Relaxed structures from a DFT study of HNMe2 adsorbed on Si(100)-(2×1), with one NH2 and one H on each dimer, and every NH2 on the same side of the row

They can include metastable forms and reference structures, such as a clean host or a free molecule. Learned potentials proposed many of the starting structures, and made any amorphous part.

A slab (C2H35N5Si56), relaxed in r2SCAN+rVV10 with the first 32 atoms held:
98
Lattice="10.8715 0 0 0 10.8715 0 0 0 32" pbc="T T F"
H 0.806 0.806 5.006
H 6.239 0.804 5
H 1.912 1.912 5.006
H 7.35 1.914 5
H 3.524 3.524 5.006
H 8.957 3.522 5
H 4.63 4.63 5.006
H 10.068 4.632 5
H 0.804 6.239 5
H 6.242 6.242 5.006
H 7.348 7.348 5.006
H 1.914 7.35 5
H 3.522 8.957 5
H 8.959 8.959 5.006
H 4.632 10.068 5
H 10.066 10.066 5.006
Si 0 0 5.928
Si 5.436 0 5.928
Si 2.718 2.718 5.928
Si 8.154 2.718 5.928
Si 0 5.436 5.928
Si 5.436 5.436 5.928
Si 2.718 8.154 5.928
Si 8.154 8.154 5.928
Si 4.077 1.359 7.287
Si 9.513 1.359 7.287
Si 1.359 4.077 7.287
Si 6.795 4.077 7.287
Si 4.077 6.795 7.287
Si 9.513 6.795 7.287
Si 1.359 9.513 7.287
Si 6.795 9.513 7.287
Si 8.129 0.023 8.643
Si 5.453 2.696 8.644
Si 10.851 2.742 8.645
Si 8.18 5.415 8.643
Si 2.694 5.458 8.646
Si 0.023 8.126 8.642
Si 5.413 8.178 8.643
Si 2.742 10.853 8.644
Si 1.366 1.367 9.924
Si 4.071 4.074 9.926
Si 6.798 6.797 9.916
Si 9.51 9.506 9.912
Si 6.789 1.359 10.078
Si 9.52 4.083 10.082
Si 1.357 6.791 10.085
Si 4.076 9.515 10.082
Si 5.443 5.433 11.227
Si 8.155 8.153 11.241
Si 0.01 10.857 11.218
Si 2.713 2.726 11.264
Si 8.157 2.717 11.464
Si 0.011 5.428 11.498
Si 2.725 8.146 11.476
Si 5.439 10.868 11.485
Si 9.601 1.285 12.685
Si 4.009 1.429 12.736
Si 6.732 4.149 12.714
Si 4.171 6.726 12.712
Si 9.441 6.867 12.729
Si 6.882 9.449 12.735
Si 1.291 9.579 12.719
Si 1.454 4.025 12.779
Si 2.198 0.508 13.934
Si 4.945 3.227 13.937
Si 7.64 5.945 13.937
Si 10.363 8.667 13.937
Si 0.487 2.219 13.954
Si 3.274 4.969 14.005
Si 5.945 7.67 13.966
Si 8.68 10.4 13.956
H 2.556 0.122 15.339
H 5.359 2.852 15.327
H 8.018 5.56 15.335
H 10.74 8.298 15.34
N 8.394 0.068 15.598
N 0.036 2.607 15.605
N 5.597 8.144 15.607
H 7.774 0.865 15.684
H 10.522 3.534 15.743
N 3.083 5.458 15.653
H 5.138 9.039 15.721
H 2.456 6.229 15.842
H 10.279 1.928 16.023
H 5.1 7.448 16.153
H 8.082 10.223 16.243
H 2.942 4.691 16.327
H 1.826 2.689 16.826
H 3.935 1.631 16.936
N 2.537 3.104 17.428
C 3.517 2.108 17.824
H 1.101 4.397 18.226
H 4.336 2.591 18.363
H 3.1 1.324 18.476
C 1.873 3.708 18.572
H 1.401 2.971 19.242
H 2.597 4.277 19.16

A slab (C2H35N5Si56), relaxed in r2SCAN+rVV10 with the first 32 atoms held:
98
Lattice="10.8715 0 0 0 10.8715 0 0 0 32" pbc="T T F"
H 0.806 0.806 5.006
H 6.239 0.804 5
H 1.912 1.912 5.006
H 7.35 1.914 5
H 3.524 3.524 5.006
H 8.957 3.522 5
H 4.63 4.63 5.006
H 10.068 4.632 5
H 0.804 6.239 5
H 6.242 6.242 5.006
H 7.348 7.348 5.006
H 1.914 7.35 5
H 3.522 8.957 5
H 8.959 8.959 5.006
H 4.632 10.068 5
H 10.066 10.066 5.006
Si 0 0 5.928
Si 5.436 0 5.928
Si 2.718 2.718 5.928
Si 8.154 2.718 5.928
Si 0 5.436 5.928
Si 5.436 5.436 5.928
Si 2.718 8.154 5.928
Si 8.154 8.154 5.928
Si 4.077 1.359 7.287
Si 9.513 1.359 7.287
Si 1.359 4.077 7.287
Si 6.795 4.077 7.287
Si 4.077 6.795 7.287
Si 9.513 6.795 7.287
Si 1.359 9.513 7.287
Si 6.795 9.513 7.287
Si 8.13 0.023 8.646
Si 5.458 2.691 8.642
Si 10.849 2.743 8.644
Si 8.178 5.417 8.644
Si 2.693 5.459 8.643
Si 0.017 8.132 8.644
Si 5.415 8.178 8.645
Si 2.744 10.851 8.643
Si 1.362 1.361 9.916
Si 4.074 4.07 9.912
Si 6.801 6.803 9.924
Si 9.506 9.51 9.926
Si 6.792 1.356 10.085
Si 9.511 4.08 10.082
Si 1.352 6.795 10.079
Si 4.083 9.519 10.083
Si 2.718 2.718 11.241
Si 5.446 5.421 11.217
Si 0.007 10.868 11.227
Si 8.147 8.163 11.264
Si 8.16 2.711 11.476
Si 0.002 5.433 11.485
Si 2.72 8.153 11.465
Si 5.446 10.865 11.497
Si 9.607 1.29 12.71
Si 4.004 1.431 12.729
Si 1.445 4.014 12.736
Si 6.726 4.144 12.72
Si 4.164 6.72 12.683
Si 9.442 6.867 12.737
Si 1.294 9.584 12.717
Si 6.888 9.461 12.78
Si 2.203 0.51 13.938
Si 4.926 3.231 13.938
Si 7.633 5.946 13.937
Si 10.376 8.664 13.94
Si 0.508 2.234 13.966
Si 3.244 4.965 13.955
Si 5.919 7.655 13.953
Si 8.707 10.408 14.005
H 2.582 0.126 15.336
H 5.303 2.862 15.34
H 7.993 5.563 15.341
H 10.786 8.286 15.331
N 8.512 0.037 15.649
N 0.159 2.708 15.607
N 2.959 5.505 15.597
N 5.458 8.044 15.601
H 10.572 3.603 15.721
H 2.335 6.299 15.684
H 5.061 8.967 15.731
H 7.899 0.823 15.826
H 4.831 7.36 16.015
H 10.531 2.013 16.152
H 2.652 4.788 16.244
H 8.349 10.151 16.331
H 7.204 8.179 16.856
H 9.311 7.131 17.025
N 7.902 8.61 17.462
C 8.879 7.627 17.895
H 6.446 9.916 18.204
H 9.689 8.126 18.435
H 8.456 6.858 18.561
C 7.215 9.238 18.579
H 7.926 9.825 19.167
H 6.736 8.515 19.259

A slab (C2H35N5Si56), relaxed in r2SCAN+rVV10 with the first 32 atoms held:
98
Lattice="10.8715 0 0 0 10.8715 0 0 0 32" pbc="T T F"
H 0.806 0.806 5.006
H 6.239 0.804 5
H 1.912 1.912 5.006
H 7.35 1.914 5
H 3.524 3.524 5.006
H 8.957 3.522 5
H 4.63 4.63 5.006
H 10.068 4.632 5
H 0.804 6.239 5
H 6.242 6.242 5.006
H 7.348 7.348 5.006
H 1.914 7.35 5
H 3.522 8.957 5
H 8.959 8.959 5.006
H 4.632 10.068 5
H 10.066 10.066 5.006
Si 0 0 5.928
Si 5.436 0 5.928
Si 2.718 2.718 5.928
Si 8.154 2.718 5.928
Si 0 5.436 5.928
Si 5.436 5.436 5.928
Si 2.718 8.154 5.928
Si 8.154 8.154 5.928
Si 4.077 1.359 7.287
Si 9.513 1.359 7.287
Si 1.359 4.077 7.287
Si 6.795 4.077 7.287
Si 4.077 6.795 7.287
Si 9.513 6.795 7.287
Si 1.359 9.513 7.287
Si 6.795 9.513 7.287
Si 8.131 0.024 8.644
Si 5.457 2.697 8.643
Si 10.849 2.741 8.644
Si 8.177 5.414 8.643
Si 2.696 5.459 8.645
Si 0.024 8.13 8.643
Si 5.412 8.177 8.643
Si 2.739 10.851 8.644
Si 1.361 1.364 9.924
Si 4.077 4.077 9.923
Si 6.793 6.794 9.916
Si 9.515 9.513 9.918
Si 6.793 1.36 10.08
Si 9.515 4.079 10.081
Si 1.359 6.795 10.084
Si 4.072 9.511 10.08
Si 2.72 2.721 11.248
Si 5.441 5.433 11.239
Si 8.157 8.15 11.23
Si 0.006 10.869 11.238
Si 8.16 2.716 11.475
Si 0.01 5.428 11.485
Si 2.724 8.145 11.485
Si 5.437 10.864 11.474
Si 9.605 1.302 12.72
Si 4.011 1.425 12.725
Si 1.46 4.024 12.748
Si 6.728 4.143 12.724
Si 4.171 6.729 12.731
Si 9.438 6.859 12.718
Si 6.884 9.449 12.716
Si 1.29 9.579 12.729
Si 2.204 0.512 13.935
Si 4.93 3.221 13.934
Si 7.643 5.942 13.938
Si 10.341 8.669 13.918
Si 0.516 2.243 13.97
Si 3.253 4.965 13.998
Si 5.96 7.676 13.962
Si 8.665 10.401 13.953
H 2.578 0.137 15.339
H 5.318 2.836 15.329
H 8.03 5.568 15.337
H 10.677 8.303 15.33
N 8.359 0.014 15.604
N 0.188 2.724 15.615
N 2.982 5.455 15.627
N 5.638 8.197 15.597
H 7.851 0.883 15.719
H 10.595 3.616 15.731
H 5.178 9.096 15.666
H 2.797 6.426 15.88
H 10.599 2.034 16.195
H 5.128 7.538 16.175
H 1.698 8.718 16.236
H 7.936 10.18 16.195
H 2.529 4.812 16.26
N 2.193 8.151 16.917
H 0.613 6.777 16.998
H 3.593 9.688 17.18
C 1.225 7.371 17.678
C 2.98 9.018 17.782
H 1.759 6.687 18.342
H 0.558 7.99 18.296
H 3.643 8.411 18.404
H 2.362 9.635 18.452

A slab (C2H35N5Si56), relaxed in r2SCAN+rVV10 with the first 32 atoms held:
98
Lattice="10.8715 0 0 0 10.8715 0 0 0 32" pbc="T T F"
H 0.806 0.806 5.006
H 6.239 0.804 5
H 1.912 1.912 5.006
H 7.35 1.914 5
H 3.524 3.524 5.006
H 8.957 3.522 5
H 4.63 4.63 5.006
H 10.068 4.632 5
H 0.804 6.239 5
H 6.242 6.242 5.006
H 7.348 7.348 5.006
H 1.914 7.35 5
H 3.522 8.957 5
H 8.959 8.959 5.006
H 4.632 10.068 5
H 10.066 10.066 5.006
Si 0 0 5.928
Si 5.436 0 5.928
Si 2.718 2.718 5.928
Si 8.154 2.718 5.928
Si 0 5.436 5.928
Si 5.436 5.436 5.928
Si 2.718 8.154 5.928
Si 8.154 8.154 5.928
Si 4.077 1.359 7.287
Si 9.513 1.359 7.287
Si 1.359 4.077 7.287
Si 6.795 4.077 7.287
Si 4.077 6.795 7.287
Si 9.513 6.795 7.287
Si 1.359 9.513 7.287
Si 6.795 9.513 7.287
Si 8.13 0.024 8.644
Si 5.454 2.698 8.645
Si 10.85 2.741 8.644
Si 8.18 5.413 8.642
Si 2.695 5.458 8.646
Si 0.025 8.127 8.643
Si 5.412 8.177 8.641
Si 2.738 10.854 8.645
Si 1.363 1.369 9.928
Si 4.072 4.075 9.928
Si 6.794 6.793 9.913
Si 9.515 9.511 9.914
Si 6.792 1.362 10.079
Si 9.52 4.082 10.08
Si 1.356 6.79 10.086
Si 4.072 9.511 10.076
Si 5.445 5.431 11.235
Si 8.16 8.145 11.228
Si 0.01 10.863 11.231
Si 2.711 2.73 11.265
Si 8.159 2.722 11.469
Si 0.015 5.42 11.495
Si 2.725 8.144 11.477
Si 5.432 10.867 11.471
Si 9.587 1.285 12.701
Si 4.009 1.425 12.727
Si 6.731 4.146 12.725
Si 4.169 6.725 12.719
Si 9.439 6.856 12.717
Si 6.873 9.441 12.705
Si 1.289 9.571 12.724
Si 1.447 4.017 12.787
Si 2.206 0.503 13.933
Si 4.942 3.211 13.935
Si 7.641 5.948 13.94
Si 10.33 8.678 13.902
Si 8.628 10.403 13.942
Si 0.481 2.195 13.967
Si 3.278 4.958 13.999
Si 5.948 7.675 13.958
H 2.574 0.13 15.341
H 5.317 2.839 15.336
H 8.026 5.572 15.339
H 10.662 8.319 15.317
N 8.122 0.058 15.514
N 10.799 2.425 15.615
N 3.124 5.467 15.64
N 5.609 8.224 15.581
H 5.165 9.133 15.627
H 10.021 3.064 15.728
H 2.821 6.407 15.905
H 8.797 0.594 16.045
H 7.658 10.248 16.101
H 5.074 7.58 16.153
H 1.664 8.638 16.183
H 0.631 2.647 16.307
H 2.917 4.796 16.364
H 0.549 6.701 16.915
N 2.128 8.078 16.892
H 3.53 9.604 17.2
C 1.127 7.305 17.615
C 2.88 8.951 17.781
H 0.431 7.929 18.195
H 1.632 6.631 18.313
H 3.505 8.347 18.444
H 2.235 9.583 18.411
